Relaxed surfaces of ZnSbTaO6 (P42nm)

Miller indices refer to the conventional cell with roughly a = 4.7 Å, c = 9.2 Å. A slab's termination, or an adsorbate's site, needn't be the most stable one. Unless it was free, the lattice is the bulk crystal's, which may come from another functional.

A (110) slab (48 O, 8 Sb, 8 Ta and 8 Zn atoms), relaxed in r2SCAN:
72
Lattice="6.6752 0 0 0 9.2449 0 0 0 27.6343" pbc="T T F"
O 0 2.973 7.265
O 0 6.416 7.299
O 0 0.064 7.469
Zn 0 4.705 7.965
Ta 0 1.663 8.514
O 2.073 1.648 8.623
O 4.602 1.648 8.623
O 2.114 4.637 8.636
O 4.562 4.637 8.636
Sb 0 7.732 8.637
O 2.059 7.605 8.675
O 4.616 7.605 8.675
Sb 3.338 3.1 8.944
Zn 3.338 0.049 9.02
Ta 3.338 6.236 9.029
O 0 9.196 9.96
O 0 2.873 10.077
O 0 6.343 10.115
O 3.338 2.985 10.853
O 3.338 6.223 10.867
O 3.338 9.19 11.002
Zn 0 9.227 11.931
Sb 0 3.033 11.996
Ta 0 6.169 11.991
O 1.363 1.597 12.125
O 5.312 1.597 12.125
O 1.257 4.585 12.083
O 5.418 4.585 12.083
O 1.38 7.567 12.175
O 5.296 7.567 12.175
Ta 3.338 1.553 12.27
Sb 3.338 7.684 12.315
Zn 3.338 4.58 12.355
O 3.338 0.005 13.516
O 3.338 6.187 13.547
O 3.338 2.944 13.609
O 0 2.944 14.026
O 0 0.005 14.118
O 0 6.187 14.088
Zn 0 4.58 15.279
Sb 0 7.684 15.319
Ta 0 1.553 15.364
O 1.975 1.597 15.509
O 4.7 1.597 15.509
O 1.958 7.567 15.459
O 4.717 7.567 15.459
Sb 3.338 3.033 15.638
O 2.08 4.585 15.551
O 4.595 4.585 15.551
Ta 3.338 6.169 15.643
Zn 3.338 9.227 15.703
O 0 9.19 16.633
O 0 2.985 16.781
O 0 6.223 16.768
O 3.338 6.343 17.519
O 3.338 2.873 17.557
O 3.338 9.196 17.674
Zn 0 0.049 18.614
Ta 0 6.236 18.605
Sb 0 3.1 18.69
O 1.264 1.648 19.012
O 5.411 1.648 19.012
O 1.224 4.637 18.998
O 5.451 4.637 18.998
O 1.279 7.605 18.959
O 5.396 7.605 18.959
Sb 3.338 7.732 18.998
Ta 3.338 1.663 19.12
Zn 3.338 4.705 19.669
O 3.338 0.064 20.165
O 3.338 6.416 20.336
O 3.338 2.973 20.369

A (100) slab (36 O, 6 Sb, 6 Ta and 6 Zn atoms), relaxed in r2SCAN:
54
Lattice="4.7201 0 0 0 9.2449 0 0 0 28.6246" pbc="T T F"
O 0.667 1.81 7.278
O 0.773 7.566 7.364
O 0.675 4.664 7.482
Zn 0.769 0.094 7.967
Sb 4.709 3.11 8.468
Ta 0.15 6.251 8.468
O 3.534 1.739 9.232
O 3.624 4.6 9.185
O 3.574 7.46 9.232
O 1.259 2.979 9.924
O 1.347 6.216 9.902
O 1.476 9.215 9.864
Ta 2.368 1.569 10.743
Zn 2.426 4.593 10.804
Sb 2.415 7.686 10.762
O 3.299 9.234 11.612
O 3.364 2.94 11.72
O 3.356 6.23 11.702
O 0.987 1.591 12.218
O 1.015 7.591 12.165
O 0.938 4.601 12.259
Sb 0.038 3.051 13.127
Ta 0.043 6.191 13.131
Zn 0.036 9.243 13.132
O 3.86 4.601 13.995
O 3.794 1.612 14.081
O 3.78 7.593 14.072
O 1.434 6.234 14.543
O 1.42 2.97 14.553
O 1.5 9.224 14.63
Ta 2.403 1.568 15.493
Zn 2.396 4.621 15.493
Sb 2.398 7.674 15.497
O 3.347 6.213 16.406
O 3.298 9.224 16.366
O 3.375 2.969 16.46
O 0.996 1.607 16.923
O 1.004 7.563 16.905
O 0.939 4.611 17.013
Zn 0.066 9.215 17.821
Sb 0.055 3.064 17.862
Ta 0.008 6.191 17.882
O 3.707 1.594 18.723
O 3.619 7.601 18.701
O 3.837 4.593 18.761
O 1.214 2.837 19.393
O 1.174 6.361 19.392
O 1.264 9.222 19.44
Ta 2.51 1.629 20.156
Sb 2.349 7.733 20.157
Zn 3.129 4.716 20.658
O 3.035 0.042 21.142
O 3.133 2.943 21.261
O 3.027 6.432 21.346

A (103) slab (48 O, 8 Sb, 8 Ta and 8 Zn atoms), relaxed in r2SCAN with the first 32 atoms held:
72
Lattice="4.7201 0 0 0 16.911 0 0 0 24.3314" pbc="T T F"
O 3.247 6.285 10.07
O 3.834 14.741 10.07
O 3.309 0.644 10.178
O 3.771 9.099 10.178
Sb 2.36 2.231 10.872
Zn 0 5.062 10.892
Ta 2.36 7.894 10.913
Sb 0 10.686 10.872
Zn 2.36 13.518 10.892
Ta 0 16.35 10.913
O 0.962 1.01 11.559
O 1.398 9.465 11.559
O 1.474 3.817 11.681
O 0.949 6.737 11.721
O 0.886 12.273 11.681
O 1.411 15.192 11.721
O 3.247 2.333 12.65
O 3.322 7.854 12.611
O 3.834 10.788 12.65
O 3.758 16.309 12.611
O 3.771 5.147 12.758
O 3.309 13.603 12.758
Zn 0 1.11 13.472
Ta 2.36 3.942 13.493
Sb 0 6.734 13.452
Zn 2.36 9.565 13.472
Ta 0 12.398 13.493
Sb 2.36 15.189 13.452
O 1.398 5.513 14.139
O 0.962 13.968 14.139
O 0.886 8.32 14.261
O 1.474 16.776 14.261
O 2.903 7.225 6.858
O 4.177 15.681 6.858
O 4.511 2.155 7.085
O 2.569 10.61 7.085
Zn 0.026 0.421 7.553
O 3.251 4.509 7.616
Zn 2.334 8.877 7.553
O 3.829 12.965 7.616
Sb 2.457 6.107 8.294
Sb 4.623 14.563 8.294
Ta 4.667 3.416 8.401
Ta 2.413 11.872 8.401
O 0.844 5.15 8.706
O 1.516 13.606 8.706
O 1.578 7.813 9.07
O 0.783 16.269 9.07
O 1.434 2.464 9.192
O 0.926 10.919 9.192
O 3.787 3.399 10.104
O 3.293 11.855 10.104
O 0.946 2.707 14.275
O 1.414 11.162 14.275
O 3.287 3.701 15.184
O 3.862 6.833 15.207
O 3.793 12.157 15.184
O 3.218 15.289 15.207
O 3.926 1.077 15.642
O 3.155 9.533 15.642
Ta 2.31 0.152 16.027
Sb 0.089 2.811 15.99
Ta 0.05 8.607 16.027
Sb 2.271 11.266 15.99
Zn 4.439 5.773 16.711
Zn 2.642 14.229 16.711
O 1.418 1.634 16.785
O 0.942 10.09 16.785
O 0.294 4.136 17.295
O 2.067 12.591 17.295
O 0.084 7.502 17.47
O 2.276 15.958 17.47
